Relaxed structures from a DFT study of an adlayer of Cp on Si-terminated ZrSi2(021) (axes c < a < b)

They can include metastable forms and reference structures, such as a clean host or a free molecule. Learned potentials proposed many of the starting structures, and made any amorphous part.

A slab (C30H30Si60Zr30), relaxed in rev-vdW-DF2 with the first 50 atoms held:
150
Lattice="12.395 0 0 -1.3933 12.3164 0 0 0 27.5" pbc="T T F"
Si 7.082 2.377 6
Si 4.324 4.841 6
Si 1.566 7.304 6
Si 11.204 9.767 6
Si 8.446 12.23 6
Si 2.045 2.289 6.352
Si 11.682 4.753 6.352
Si 8.925 7.216 6.352
Si 6.167 9.679 6.352
Si 3.409 12.143 6.352
Zr 0.223 0.25 7.045
Zr 9.861 2.713 7.045
Zr 7.103 5.177 7.045
Zr 4.345 7.64 7.045
Zr 1.588 10.103 7.045
Zr 7.454 0.019 7.301
Zr 4.696 2.482 7.301
Zr 1.939 4.946 7.301
Zr -0.819 7.409 7.301
Zr 8.818 9.872 7.301
Si 2.875 0.443 7.993
Si 0.117 2.906 7.993
Si 9.754 5.369 7.993
Si 6.997 7.833 7.993
Si 4.239 10.296 7.993
Si 10.233 0.355 8.345
Si 7.476 2.818 8.345
Si 4.718 5.282 8.345
Si 1.96 7.745 8.345
Si -0.797 10.208 8.345
Si 5.992 1.158 9.291
Si 3.235 3.621 9.291
Si 0.477 6.085 9.291
Si 10.114 8.548 9.291
Si 7.357 11.011 9.291
Si 0.956 1.07 9.642
Si 10.593 3.533 9.642
Si 7.835 5.997 9.642
Si 5.078 8.46 9.642
Si 2.32 10.923 9.642
Zr 8.771 1.494 10.335
Zr 6.014 3.957 10.335
Zr 3.256 6.421 10.335
Zr 0.499 8.884 10.335
Zr 10.136 11.347 10.335
Zr 3.607 1.263 10.591
Zr 0.849 3.726 10.591
Zr 10.487 6.189 10.591
Zr 7.729 8.653 10.591
Zr 4.971 11.116 10.591
Si 8.679 4.163 11.242
Si 5.925 6.63 11.24
Si 3.166 9.086 11.239
Si 11.447 1.706 11.25
Si 0.399 11.565 11.258
Si 6.37 1.585 11.65
Si 3.636 4.064 11.655
Si 0.85 6.518 11.656
Si 10.491 8.961 11.659
Si 7.726 11.417 11.657
Si 2.164 2.422 12.589
Si 11.787 4.873 12.58
Si 9.008 7.318 12.558
Si 6.264 9.787 12.578
Si 3.511 12.264 12.584
Si 9.455 2.3 13.03
Si 6.684 4.757 13.011
Si 3.975 7.188 12.972
Si 1.241 9.658 13.023
Si 10.828 12.132 13.002
Zr 7.584 0.175 13.644
Zr 4.859 2.66 13.644
Zr 2.108 5.115 13.595
Zr -0.688 7.565 13.685
Zr 8.946 10.003 13.685
Zr 2.505 0.07 13.833
Zr -0.23 2.503 13.829
Zr 9.411 4.949 13.815
Zr 6.61 7.449 13.846
Zr 3.9 9.883 13.803
Si 10.287 0.408 14.404
Si 7.55 2.954 14.444
Si 2.08 7.815 14.429
Si -0.738 10.29 14.395
Si 4.813 5.434 14.465
Si 5.064 0.139 14.923
Si 9.169 7.454 14.9
Si 2.256 2.558 15.021
Si -0.49 4.981 15.024
Si 6.375 9.967 15.098
H 3.942 9.068 15.809
H 9.19 4.55 15.938
C 9.82 10.884 15.979
C 8.321 3.822 16.066
C 2.926 8.611 16.06
H 9.106 10.083 16.239
C -1.127 10.714 16.307
C 9.448 12.296 16.284
H 5.097 3.138 16.4
H 0.133 7.952 16.419
H 2.82 4.533 16.55
H 1.691 10.48 16.453
H 9.637 2.06 16.622
H 6.707 5.343 16.591
H 9.894 0.083 16.832
C 2.874 3.457 16.765
H 3.91 6.689 16.804
C -0.518 7.168 16.808
C 2.067 9.539 16.844
C 12.045 0.565 16.908
C 8.811 2.699 16.913
C 4.199 2.846 16.946
C 7.271 4.464 16.901
C -0.139 5.758 16.912
H -0.834 9.806 16.85
C -0.72 12 16.917
C 3.244 7.519 17.036
H 0.912 5.501 17.082
C 6.209 9.993 17.134
H 5.181 9.602 17.212
H 12.094 1.589 17.281
H 0.282 12.206 17.298
C 10.65 7.338 17.431
H 10.102 8.274 17.538
H 5.78 12.2 17.491
H 7.335 8.075 17.621
C 11.2 5.137 17.709
C 6.38 11.328 17.749
C 2.045 2.886 17.832
C 7.212 9.142 17.807
C 4.118 1.91 17.949
H 1.018 3.175 18.039
H 11.164 4.087 17.996
C 10.232 6.081 17.98
C 8.094 2.673 18.074
C 7.148 3.769 18.068
C 1.883 9.029 18.095
C 2.606 7.778 18.211
H 4.923 1.252 18.279
C 2.789 1.947 18.505
H 9.296 5.901 18.507
C 7.924 9.912 18.686
C 7.403 11.265 18.654
H 8.209 1.951 18.882
H 6.435 3.982 18.863
H 1.284 9.482 18.886
H 2.63 7.148 19.1
H 2.438 1.332 19.335
H 8.744 9.576 19.32
H 7.79 12.09 19.254

A slab (C30H30Si60Zr30), relaxed in rev-vdW-DF2 with the first 50 atoms held:
150
Lattice="12.395 0 0 -1.3933 12.3164 0 0 0 27.5" pbc="T T F"
Si 7.082 2.377 6
Si 4.324 4.841 6
Si 1.566 7.304 6
Si 11.204 9.767 6
Si 8.446 12.23 6
Si 2.045 2.289 6.352
Si 11.682 4.753 6.352
Si 8.925 7.216 6.352
Si 6.167 9.679 6.352
Si 3.409 12.143 6.352
Zr 0.223 0.25 7.045
Zr 9.861 2.713 7.045
Zr 7.103 5.177 7.045
Zr 4.345 7.64 7.045
Zr 1.588 10.103 7.045
Zr 7.454 0.019 7.301
Zr 4.696 2.482 7.301
Zr 1.939 4.946 7.301
Zr -0.819 7.409 7.301
Zr 8.818 9.872 7.301
Si 2.875 0.443 7.993
Si 0.117 2.906 7.993
Si 9.754 5.369 7.993
Si 6.997 7.833 7.993
Si 4.239 10.296 7.993
Si 10.233 0.355 8.345
Si 7.476 2.818 8.345
Si 4.718 5.282 8.345
Si 1.96 7.745 8.345
Si -0.797 10.208 8.345
Si 5.992 1.158 9.291
Si 3.235 3.621 9.291
Si 0.477 6.085 9.291
Si 10.114 8.548 9.291
Si 7.357 11.011 9.291
Si 0.956 1.07 9.642
Si 10.593 3.533 9.642
Si 7.835 5.997 9.642
Si 5.078 8.46 9.642
Si 2.32 10.923 9.642
Zr 8.771 1.494 10.335
Zr 6.014 3.957 10.335
Zr 3.256 6.421 10.335
Zr 0.499 8.884 10.335
Zr 10.136 11.347 10.335
Zr 3.607 1.263 10.591
Zr 0.849 3.726 10.591
Zr 10.487 6.189 10.591
Zr 7.729 8.653 10.591
Zr 4.971 11.116 10.591
Si 11.436 1.704 11.243
Si 5.925 6.627 11.247
Si 3.175 9.098 11.248
Si 8.684 4.161 11.25
Si 0.406 11.563 11.275
Si 0.849 6.506 11.647
Si 6.359 1.586 11.653
Si 3.642 4.05 11.655
Si 10.487 8.96 11.652
Si 7.735 11.437 11.661
Si 2.144 2.397 12.559
Si 11.79 4.855 12.582
Si 9.012 7.332 12.584
Si 6.255 9.78 12.566
Si 3.505 12.272 12.61
Si 9.477 2.26 12.985
Si 6.693 4.748 13.033
Si 3.965 7.163 12.988
Si 1.215 9.654 13.089
Si 10.784 12.122 13.067
Zr 7.61 0.177 13.615
Zr 2.108 5.087 13.592
Zr 8.922 10.028 13.649
Zr 4.838 2.667 13.675
Zr -0.693 7.538 13.654
Zr -0.265 2.494 13.848
Zr 9.412 4.957 13.836
Zr 6.61 7.445 13.847
Zr 3.903 9.874 13.838
Zr 2.504 0.049 13.874
Si 7.597 2.922 14.443
Si 2.064 7.771 14.445
Si -0.771 10.245 14.372
Si 10.293 0.503 14.488
Si 4.84 5.427 14.493
Si 2.317 2.637 14.88
Si 9.187 7.513 14.927
Si 5.048 0.091 15.044
Si -0.497 4.979 15.027
Si 6.41 9.979 15.056
H 4.077 8.65 15.763
H 9.34 4.362 15.932
C 8.389 3.747 16.09
C 3.024 8.366 16.105
H 5.448 3.12 16.159
C -0.55 10.618 16.32
H 1.146 12.164 16.401
C 0.074 11.941 16.508
H 6.946 5.445 16.567
H 0.34 7.753 16.596
H 0.04 9.75 16.646
H 2.208 10.416 16.627
H 9.545 1.887 16.725
C 5.004 2.3 16.734
H 3.647 6.26 16.745
H 6.655 0.836 16.839
C 5.563 0.946 16.846
C 7.429 4.534 16.913
C 0.005 5.537 16.915
H 9.75 9.971 16.907
C 10.498 10.762 16.882
C 8.805 2.635 17.004
H 1.048 5.207 17
C -0.305 6.97 16.988
C 3.19 7.204 17.037
C 2.412 9.407 16.967
C 0.542 0.468 17.081
H 5.867 7.676 17.133
C 6.133 9.942 17.063
H 5.076 10.252 17.101
H 0.704 1.519 17.325
C 10.331 12.056 17.313
C 6.416 8.551 17.482
C 3.942 2.418 17.604
H 3.317 3.303 17.73
C 11.355 4.884 17.711
C 10.916 7.131 17.69
H 10.821 0.15 17.761
H 7.104 11.854 17.81
C 4.793 0.314 17.922
H 11.286 3.812 17.89
H 10.415 8.077 17.89
C 7.067 10.766 17.851
C 7.282 3.93 18.125
C 10.459 5.841 18.131
C 8.131 2.757 18.182
C 2.221 8.907 18.222
C 3.819 1.192 18.343
C 2.696 7.54 18.26
H 3.579 11.629 18.308
C 7.454 8.566 18.372
C 7.847 9.939 18.612
H 9.545 5.651 18.69
H 7.909 7.69 18.834
H 6.623 4.264 18.927
H 8.203 2.079 19.034
H 3.069 0.992 19.107
H 2.656 6.887 19.131
H 1.778 9.443 19.061
H 8.648 10.25 19.283

A slab (C30H30Si60Zr30), relaxed in rev-vdW-DF2 with the first 50 atoms held:
150
Lattice="12.395 0 0 -1.3933 12.3164 0 0 0 27.5" pbc="T T F"
Si 7.082 2.377 6
Si 4.324 4.841 6
Si 1.566 7.304 6
Si 11.204 9.767 6
Si 8.446 12.23 6
Si 2.045 2.289 6.352
Si 11.682 4.753 6.352
Si 8.925 7.216 6.352
Si 6.167 9.679 6.352
Si 3.409 12.143 6.352
Zr 0.223 0.25 7.045
Zr 9.861 2.713 7.045
Zr 7.103 5.177 7.045
Zr 4.345 7.64 7.045
Zr 1.588 10.103 7.045
Zr 7.454 0.019 7.301
Zr 4.696 2.482 7.301
Zr 1.939 4.946 7.301
Zr -0.819 7.409 7.301
Zr 8.818 9.872 7.301
Si 2.875 0.443 7.993
Si 0.117 2.906 7.993
Si 9.754 5.369 7.993
Si 6.997 7.833 7.993
Si 4.239 10.296 7.993
Si 10.233 0.355 8.345
Si 7.476 2.818 8.345
Si 4.718 5.282 8.345
Si 1.96 7.745 8.345
Si -0.797 10.208 8.345
Si 5.992 1.158 9.291
Si 3.235 3.621 9.291
Si 0.477 6.085 9.291
Si 10.114 8.548 9.291
Si 7.357 11.011 9.291
Si 0.956 1.07 9.642
Si 10.593 3.533 9.642
Si 7.835 5.997 9.642
Si 5.078 8.46 9.642
Si 2.32 10.923 9.642
Zr 8.771 1.494 10.335
Zr 6.014 3.957 10.335
Zr 3.256 6.421 10.335
Zr 0.499 8.884 10.335
Zr 10.136 11.347 10.335
Zr 3.607 1.263 10.591
Zr 0.849 3.726 10.591
Zr 10.487 6.189 10.591
Zr 7.729 8.653 10.591
Zr 4.971 11.116 10.591
Si 11.447 1.706 11.25
Si 8.678 4.163 11.241
Si 5.925 6.63 11.24
Si 3.167 9.086 11.238
Si 0.399 11.565 11.258
Si 6.37 1.585 11.65
Si 3.636 4.064 11.656
Si 0.85 6.519 11.656
Si 10.491 8.961 11.659
Si 7.726 11.416 11.657
Si 2.164 2.422 12.589
Si 11.788 4.873 12.58
Si 9.007 7.317 12.556
Si 6.264 9.786 12.579
Si 3.511 12.264 12.586
Si 9.457 2.299 13.027
Si 6.684 4.754 13.014
Si 3.976 7.186 12.972
Si 1.239 9.658 13.025
Si 10.828 12.131 13.002
Zr 7.584 0.174 13.643
Zr 4.859 2.659 13.643
Zr 2.108 5.115 13.596
Zr -0.689 7.565 13.688
Zr 8.944 10.002 13.686
Zr 2.506 0.072 13.835
Zr -0.229 2.503 13.829
Zr 9.409 4.949 13.812
Zr 6.608 7.447 13.847
Zr 3.9 9.883 13.803
Si 10.286 0.407 14.403
Si 7.555 2.949 14.445
Si 2.082 7.814 14.427
Si -0.739 10.291 14.395
Si 4.813 5.431 14.469
Si 5.066 0.14 14.925
Si 9.166 7.453 14.899
Si 2.256 2.562 15.022
Si -0.493 4.981 15.022
Si 6.373 9.967 15.098
H 3.941 9.07 15.807
H 9.134 4.615 15.935
C 9.816 10.889 15.984
C 8.329 3.818 16.064
C 2.924 8.613 16.059
H 9.101 10.089 16.247
C -1.129 10.721 16.305
C 9.445 12.302 16.284
H 5.078 3.13 16.425
H 0.134 7.972 16.392
H 1.686 10.482 16.446
H 2.807 4.546 16.545
H 9.778 2.149 16.558
H 6.631 5.22 16.653
H 9.89 0.099 16.828
C 2.854 3.47 16.769
H 3.911 6.696 16.808
C -0.525 7.192 16.777
C 2.063 9.541 16.839
C 12.044 0.573 16.904
C 8.914 2.719 16.88
C 7.258 4.375 16.935
C -0.147 5.783 16.904
H -0.833 9.815 16.852
C -0.72 12.007 16.912
C 4.173 2.853 16.967
C 3.243 7.524 17.037
H 0.904 5.528 17.079
C 6.208 9.977 17.133
H 5.163 9.631 17.206
H 12.094 1.596 17.277
H 0.282 12.215 17.289
C 10.638 7.37 17.391
H 10.093 8.308 17.488
H 5.869 12.192 17.535
H 7.253 8.003 17.581
C 11.189 5.173 17.703
C 2.011 2.911 17.83
C 7.174 9.071 17.788
C 6.434 11.291 17.774
C 4.077 1.923 17.974
H 0.982 3.205 18.023
H 11.151 4.128 18.005
C 10.217 6.12 17.953
C 8.231 2.627 18.057
C 7.211 3.654 18.091
C 1.877 9.034 18.091
C 2.602 7.784 18.21
H 4.874 1.261 18.312
C 2.743 1.97 18.516
H 9.277 5.946 18.476
C 7.918 9.794 18.681
C 7.453 11.168 18.677
H 8.418 1.905 18.852
H 6.504 3.807 18.906
H 1.275 9.486 18.879
H 2.625 7.156 19.1
H 2.38 1.361 19.343
H 8.723 9.411 19.309
H 7.874 11.963 19.293

A slab (C30H30Si60Zr30), relaxed in rev-vdW-DF2 with the first 50 atoms held:
150
Lattice="12.395 0 0 -1.3933 12.3164 0 0 0 27.5" pbc="T T F"
Si 7.082 2.377 6
Si 4.324 4.841 6
Si 1.566 7.304 6
Si 11.204 9.767 6
Si 8.446 12.23 6
Si 2.045 2.289 6.352
Si 11.682 4.753 6.352
Si 8.925 7.216 6.352
Si 6.167 9.679 6.352
Si 3.409 12.143 6.352
Zr 0.223 0.25 7.045
Zr 9.861 2.713 7.045
Zr 7.103 5.177 7.045
Zr 4.345 7.64 7.045
Zr 1.588 10.103 7.045
Zr 7.454 0.019 7.301
Zr 4.696 2.482 7.301
Zr 1.939 4.946 7.301
Zr -0.819 7.409 7.301
Zr 8.818 9.872 7.301
Si 2.875 0.443 7.993
Si 0.117 2.906 7.993
Si 9.754 5.369 7.993
Si 6.997 7.833 7.993
Si 4.239 10.296 7.993
Si 10.233 0.355 8.345
Si 7.476 2.818 8.345
Si 4.718 5.282 8.345
Si 1.96 7.745 8.345
Si -0.797 10.208 8.345
Si 5.992 1.158 9.291
Si 3.235 3.621 9.291
Si 0.477 6.085 9.291
Si 10.114 8.548 9.291
Si 7.357 11.011 9.291
Si 0.956 1.07 9.642
Si 10.593 3.533 9.642
Si 7.835 5.997 9.642
Si 5.078 8.46 9.642
Si 2.32 10.923 9.642
Zr 8.771 1.494 10.335
Zr 6.014 3.957 10.335
Zr 3.256 6.421 10.335
Zr 0.499 8.884 10.335
Zr 10.136 11.347 10.335
Zr 3.607 1.263 10.591
Zr 0.849 3.726 10.591
Zr 10.487 6.189 10.591
Zr 7.729 8.653 10.591
Zr 4.971 11.116 10.591
Si 8.68 4.163 11.247
Si 5.924 6.63 11.238
Si 3.167 9.083 11.232
Si 11.454 1.707 11.265
Si 0.401 11.558 11.251
Si 6.38 1.584 11.641
Si 3.632 4.069 11.654
Si 0.847 6.515 11.662
Si 10.491 8.962 11.662
Si 7.728 11.416 11.655
Si 2.177 2.417 12.597
Si 11.786 4.866 12.592
Si 9.005 7.317 12.555
Si 6.267 9.788 12.578
Si 3.523 12.268 12.58
Si 9.472 2.31 13.027
Si 6.677 4.761 13.009
Si 3.965 7.192 12.97
Si 1.23 9.65 13.025
Si 10.832 12.135 13.004
Zr 7.596 0.181 13.642
Zr 4.867 2.664 13.613
Zr 2.106 5.112 13.612
Zr -0.695 7.566 13.691
Zr 8.94 10.013 13.689
Zr 2.513 0.047 13.796
Zr 9.396 4.956 13.82
Zr 6.603 7.448 13.843
Zr 3.892 9.89 13.785
Zr -0.202 2.505 13.873
Si 10.295 0.405 14.425
Si 7.545 2.945 14.421
Si 2.088 7.827 14.444
Si -0.732 10.293 14.392
Si 4.795 5.439 14.457
Si 5.079 0.147 14.913
Si 9.159 7.467 14.901
Si 2.327 2.518 15.03
Si -0.515 4.992 15.033
Si 6.356 9.96 15.093
H 3.865 9.286 15.821
H 8.912 4.706 15.982
C 2.907 8.709 16.049
C 9.73 10.972 15.979
C 8.21 3.822 16.081
H 8.985 10.202 16.25
C 10.819 0.077 16.319
H 4.513 3.035 16.284
C 11.174 10.731 16.29
H 0.027 8.012 16.396
H 1.492 10.444 16.425
H 9.778 2.284 16.614
H 6.333 5.013 16.587
C 3.48 2.91 16.662
H 4.087 6.911 16.798
C -0.609 7.215 16.783
C 1.957 9.548 16.826
H -0.99 9.803 16.831
H 9.876 0.233 16.859
C 12.054 0.6 16.945
C 8.827 2.735 16.879
C 7.004 4.202 16.866
H 2.902 5.093 16.889
C -0.192 5.821 16.905
C -0.761 11.979 16.939
C 3.33 7.66 17.027
H 0.861 5.571 17.051
C 6.225 9.926 17.126
H 5.197 9.533 17.209
H 12.16 1.609 17.35
C 2.869 4.088 17.306
H 0.242 12.123 17.339
C 10.547 7.354 17.398
H 3.661 0.802 17.481
H 9.978 8.277 17.503
H 5.804 12.122 17.54
C 3.27 1.809 17.616
H 7.334 7.987 17.566
C 11.164 5.173 17.696
C 7.223 9.051 17.776
C 6.405 11.244 17.774
C 6.906 3.374 17.949
C 8.035 2.473 17.961
H 11.173 4.126 17.994
C 10.162 6.088 17.951
C 1.814 9.022 18.076
C 2.659 7.85 18.197
C 2.27 3.688 18.471
H 9.228 5.884 18.475
H 8.216 1.711 18.718
C 2.526 2.279 18.667
H 6.099 3.382 18.683
C 7.937 9.794 18.676
C 7.427 11.152 18.676
H 1.165 9.409 18.862
H 1.689 4.319 19.144
H 2.746 7.229 19.088
H 8.752 9.436 19.306
H 7.821 11.957 19.298
H 2.18 1.692 19.518

A slab (C35H35Si60Zr30), relaxed in rev-vdW-DF2 with the first 50 atoms held:
160
Lattice="12.395 0 0 -1.3933 12.3164 0 0 0 27.5" pbc="T T F"
Si 7.082 2.377 6
Si 4.324 4.841 6
Si 1.566 7.304 6
Si 11.204 9.767 6
Si 8.446 12.23 6
Si 2.045 2.289 6.352
Si 11.682 4.753 6.352
Si 8.925 7.216 6.352
Si 6.167 9.679 6.352
Si 3.409 12.143 6.352
Zr 0.223 0.25 7.045
Zr 9.861 2.713 7.045
Zr 7.103 5.177 7.045
Zr 4.345 7.64 7.045
Zr 1.588 10.103 7.045
Zr 7.454 0.019 7.301
Zr 4.696 2.482 7.301
Zr 1.939 4.946 7.301
Zr -0.819 7.409 7.301
Zr 8.818 9.872 7.301
Si 2.875 0.443 7.993
Si 0.117 2.906 7.993
Si 9.754 5.369 7.993
Si 6.997 7.833 7.993
Si 4.239 10.296 7.993
Si 10.233 0.355 8.345
Si 7.476 2.818 8.345
Si 4.718 5.282 8.345
Si 1.96 7.745 8.345
Si -0.797 10.208 8.345
Si 5.992 1.158 9.291
Si 3.235 3.621 9.291
Si 0.477 6.085 9.291
Si 10.114 8.548 9.291
Si 7.357 11.011 9.291
Si 0.956 1.07 9.642
Si 10.593 3.533 9.642
Si 7.835 5.997 9.642
Si 5.078 8.46 9.642
Si 2.32 10.923 9.642
Zr 8.771 1.494 10.335
Zr 6.014 3.957 10.335
Zr 3.256 6.421 10.335
Zr 0.499 8.884 10.335
Zr 10.136 11.347 10.335
Zr 3.607 1.263 10.591
Zr 0.849 3.726 10.591
Zr 10.487 6.189 10.591
Zr 7.729 8.653 10.591
Zr 4.971 11.116 10.591
Si 8.678 4.162 11.234
Si 11.442 1.708 11.253
Si 5.928 6.622 11.254
Si 3.166 9.096 11.252
Si 0.403 11.571 11.258
Si 6.372 1.579 11.643
Si 3.626 4.069 11.647
Si 0.847 6.518 11.656
Si 10.491 8.955 11.652
Si 7.716 11.399 11.652
Si 8.995 7.307 12.545
Si 2.15 2.429 12.59
Si 11.776 4.871 12.574
Si 6.241 9.748 12.573
Si 3.509 12.273 12.607
Si 9.452 2.291 13.025
Si 6.693 4.745 13.004
Si 3.972 7.172 13.005
Si 1.231 9.671 13.027
Si 10.832 12.136 13.005
Zr 7.594 0.16 13.607
Zr 4.857 2.671 13.577
Zr 2.099 5.105 13.603
Zr -0.698 7.573 13.683
Zr 8.95 9.996 13.67
Zr 2.517 0.062 13.847
Zr -0.22 2.5 13.822
Zr 9.397 4.943 13.801
Zr 3.888 9.897 13.848
Zr 6.601 7.437 13.887
Si 10.286 0.417 14.377
Si 4.817 5.363 14.435
Si 2.056 7.821 14.409
Si -0.758 10.309 14.421
Si 7.546 2.907 14.454
Si 9.165 7.441 14.892
Si 2.322 2.546 15.018
Si -0.508 4.984 15.004
Si 6.436 10.034 15.044
Si 5.033 0.078 15.06
H 9.059 4.691 15.919
H 3.875 9.019 15.882
C 9.774 10.835 15.95
C 8.35 3.808 16.052
H 2.283 4.774 16.113
C 2.851 8.555 16.081
H -0.033 8.074 16.203
H 9.105 10.025 16.283
C -1.167 10.733 16.325
C 9.335 12.241 16.259
H 9.948 2.273 16.5
H 5.551 7.439 16.521
H 1.673 10.446 16.536
H 5.551 1.96 16.635
C 2.498 3.792 16.601
C -0.672 7.3 16.641
H 9.743 0.001 16.747
H 6.566 5.061 16.672
C 9.047 2.767 16.85
C -0.251 5.919 16.845
H 3.685 6.529 16.751
C 5.303 0.911 16.858
C 7.25 4.26 16.945
C 1.977 9.459 16.875
H -0.851 9.835 16.873
C 11.865 0.52 16.997
H 4.699 4.174 17.01
H 0.807 5.725 17.034
C 3.071 7.391 16.999
C 6.278 9.555 16.998
C -0.858 12.007 17.012
C 6.23 8.078 17.089
H 5.307 10.058 17.159
H 7.378 0.127 17.313
H 0.416 3.241 17.308
C 10.51 7.491 17.293
H 3.103 1.136 17.369
C 3.734 3.88 17.41
H 9.958 8.425 17.382
H 11.832 1.502 17.467
H 0.099 12.214 17.487
C 6.329 0.153 17.6
C 4.058 0.681 17.618
C 1.458 3.383 17.575
C 11.136 5.337 17.721
C 8.406 2.613 18.044
C 10.154 6.27 17.957
C 7.274 9.944 18.012
C 7.291 3.535 18.101
H 11.146 4.321 18.108
C 2.372 7.594 18.149
C 7.106 7.661 18.052
C 1.7 8.875 18.075
H 7.271 6.627 18.346
H 7.536 10.97 18.265
H 9.262 6.106 18.554
C 7.747 8.818 18.632
C 4.338 11.819 18.645
C 3.446 3.537 18.697
C 2.928 12.152 18.656
H 8.674 1.91 18.833
C 2.036 3.21 18.798
H 6.592 3.617 18.933
H 1.072 9.296 18.86
H 2.315 6.896 18.984
H 4.828 11.145 19.347
H 8.479 8.793 19.44
H 2.204 11.773 19.377
H 4.158 3.479 19.52
H 1.53 2.876 19.704

A slab (C35H35Si60Zr30), relaxed in rev-vdW-DF2 with the first 50 atoms held:
160
Lattice="12.395 0 0 -1.3933 12.3164 0 0 0 27.5" pbc="T T F"
Si 7.082 2.377 6
Si 4.324 4.841 6
Si 1.566 7.304 6
Si 11.204 9.767 6
Si 8.446 12.23 6
Si 2.045 2.289 6.352
Si 11.682 4.753 6.352
Si 8.925 7.216 6.352
Si 6.167 9.679 6.352
Si 3.409 12.143 6.352
Zr 0.223 0.25 7.045
Zr 9.861 2.713 7.045
Zr 7.103 5.177 7.045
Zr 4.345 7.64 7.045
Zr 1.588 10.103 7.045
Zr 7.454 0.019 7.301
Zr 4.696 2.482 7.301
Zr 1.939 4.946 7.301
Zr -0.819 7.409 7.301
Zr 8.818 9.872 7.301
Si 2.875 0.443 7.993
Si 0.117 2.906 7.993
Si 9.754 5.369 7.993
Si 6.997 7.833 7.993
Si 4.239 10.296 7.993
Si 10.233 0.355 8.345
Si 7.476 2.818 8.345
Si 4.718 5.282 8.345
Si 1.96 7.745 8.345
Si -0.797 10.208 8.345
Si 5.992 1.158 9.291
Si 3.235 3.621 9.291
Si 0.477 6.085 9.291
Si 10.114 8.548 9.291
Si 7.357 11.011 9.291
Si 0.956 1.07 9.642
Si 10.593 3.533 9.642
Si 7.835 5.997 9.642
Si 5.078 8.46 9.642
Si 2.32 10.923 9.642
Zr 8.771 1.494 10.335
Zr 6.014 3.957 10.335
Zr 3.256 6.421 10.335
Zr 0.499 8.884 10.335
Zr 10.136 11.347 10.335
Zr 3.607 1.263 10.591
Zr 0.849 3.726 10.591
Zr 10.487 6.189 10.591
Zr 7.729 8.653 10.591
Zr 4.971 11.116 10.591
Si 8.678 4.162 11.234
Si 11.442 1.708 11.253
Si 5.928 6.622 11.255
Si 3.165 9.096 11.252
Si 0.403 11.571 11.258
Si 6.372 1.579 11.643
Si 3.627 4.069 11.647
Si 0.848 6.518 11.655
Si 10.49 8.955 11.652
Si 7.716 11.399 11.652
Si 8.995 7.307 12.545
Si 2.151 2.429 12.59
Si 11.777 4.871 12.574
Si 6.241 9.747 12.573
Si 3.509 12.273 12.607
Si 9.454 2.291 13.023
Si 6.694 4.746 13.005
Si 3.972 7.173 13.005
Si 1.232 9.67 13.025
Si 10.832 12.137 13.004
Zr 7.595 0.161 13.606
Zr 4.858 2.672 13.577
Zr 2.1 5.106 13.602
Zr -0.697 7.574 13.682
Zr 8.951 9.996 13.671
Zr 2.517 0.062 13.847
Zr -0.219 2.499 13.822
Zr 9.399 4.943 13.801
Zr 3.888 9.898 13.846
Zr 6.602 7.438 13.89
Si 10.287 0.417 14.378
Si 4.817 5.362 14.434
Si 2.057 7.821 14.408
Si -0.758 10.309 14.421
Si 7.549 2.906 14.453
Si 9.167 7.441 14.891
Si 2.322 2.545 15.019
Si -0.506 4.983 15.005
Si 6.436 10.039 15.041
Si 5.034 0.078 15.059
H 9.058 4.694 15.918
H 3.875 9.018 15.88
C 9.778 10.834 15.951
C 8.356 3.805 16.05
H 2.285 4.769 16.117
C 2.851 8.556 16.081
H -0.027 8.069 16.2
H 9.109 10.023 16.28
C -1.163 10.732 16.326
C 9.338 12.239 16.259
H 9.965 2.28 16.492
H 5.545 7.437 16.493
H 1.676 10.449 16.534
H 5.554 1.958 16.634
C 2.504 3.787 16.604
C -0.664 7.297 16.642
H 9.747 -0.001 16.748
H 6.565 5.044 16.674
C 9.061 2.767 16.844
C -0.245 5.915 16.845
H 3.683 6.529 16.754
C 5.306 0.91 16.857
C 7.255 4.247 16.946
C 1.979 9.463 16.874
H -0.845 9.835 16.872
C 11.869 0.519 16.997
H 4.706 4.173 17
H 0.813 5.719 17.032
C 3.071 7.393 17.001
C 6.267 9.55 16.992
C -0.855 12.007 17.012
C 6.227 8.072 17.062
H 5.296 10.053 17.156
H 7.382 0.126 17.312
H 0.426 3.237 17.325
C 10.521 7.49 17.3
H 3.107 1.137 17.372
C 3.744 3.879 17.406
H 9.97 8.424 17.387
H 11.835 1.501 17.466
H 0.103 12.214 17.487
C 6.334 0.153 17.6
C 4.062 0.681 17.62
C 1.469 3.38 17.586
C 11.144 5.334 17.726
C 8.423 2.605 18.038
C 10.166 6.27 17.966
C 7.113 7.646 18.012
C 7.266 9.931 18.006
C 7.302 3.52 18.1
H 11.155 4.319 18.113
C 1.704 8.881 18.075
C 2.374 7.599 18.151
H 7.291 6.608 18.283
H 7.524 10.955 18.272
H 9.278 6.109 18.569
C 7.75 8.798 18.606
C 4.344 11.822 18.647
C 3.463 3.54 18.696
C 2.934 12.155 18.66
H 8.697 1.903 18.826
C 2.054 3.213 18.806
H 6.604 3.595 18.934
H 1.078 9.306 18.861
H 2.317 6.903 18.988
H 8.488 8.766 19.408
H 4.835 11.15 19.351
H 2.211 11.778 19.383
H 4.18 3.487 19.515
H 1.553 2.883 19.716
